Computed properties of NaCsGeCl6 (F-43m)

NaCsGeCl6 was modelled from NaTlGeF6 (F-43m; itself a randomly generated crystal) by replacing Tl by Cs, then replacing F by Cl.

Structure relaxed by PBEsol in the program GPAW. Also run on that structure: the hybrid HSE06@PBE (GPAW). Relaxed separately: the machine-learned potential PET-MAD-S 1.6.

Computing times, on virtual CPUs of a shared server
Method | k-points | One run
PBEsol (GPAW) | 4×4×4 | 2.8 min on 2 CPUs
HSE06@PBE (GPAW) | 2×2×2 | 1.7 min on 2 CPUs
PET-MAD-S 1.6 | n/a | under 1 s on 1 CPU
One run is the wall time to compute the 9-atom cell from scratch, at fixed geometry with those k-points, plus any analysis of its bands, orbitals and charges, which differs between methods.

The crystal is cubic, F-43m (No. 216), with a = 10.208 Å. Its sites are Cl 24g (0.0240, 1/4, 3/4); Na 4c (1/4, 1/4, 1/4); Ge 4d (1/4, 1/4, 3/4); Cs 4b (0, 0, 1/2). Na has 6 Cl at 2.80 Å; Ge has 6 Cl at 2.31 Å.

Property | PBEsol | HSE06@PBE | PET-MAD-S 1.6
Band gap (eV) | 1.46 | 2.80 | n/a
Formation energy (eV/atom) | −1.337 | n/a | −1.487
Volume per atom (Å³) | 29.55 | n/a | 29.96
Bulk modulus (GPa) | 16 | n/a | 18
Harmonic-mean electron mass (m_e) | 0.461 | n/a | n/a
Shear modulus (GPa) | 8 | n/a | 9
Debye temperature from elasticity (K) | 180 | n/a | 197
Highest TO phonon at Γ (cm⁻¹) | 313 | n/a | 311

In PBEsol the gap is direct; the valence edge is mainly Cl p; the conduction edge is mainly Ge s and Cl p.

At 0 K, PBEsol finds a vibration that is very soft or unstable.